Relaxed crystal structures

TiV2O6 (P42/mnm), relaxed in HSE06:
{"group": "P4_2/mnm", "cell": {"a": 4.479, "c": 8.864}, "sites": [["Ti", "2a", 0, 0, 0], ["V", "4e", 0, 0, 0.335], ["O", "4f", 0.3061, 0.3061, 0], ["O", "8j", 0.2974, 0.2974, 0.3337]]}

SrV3O9 (C2221), relaxed in r2SCAN+U:
{"group": "C222_1", "cell": {"a": 9.515, "b": 11.733, "c": 7.91}, "sites": [["Sr", "4a", 0.1048, 0, 0], ["V", "4a", 0.761, 0, 0], ["V", "8c", 0.0114, 0.3367, 0.4633], ["O", "4b", 0, 0.3778, 0.25], ["O", "8c", 0.0183, 0.1991, 0.481], ["O", "8c", 0.1465, 0.3841, 0.9466], ["O", "8c", 0.138, 0.0215, 0.666], ["O", "8c", 0.1582, 0.3994, 0.5458]]}
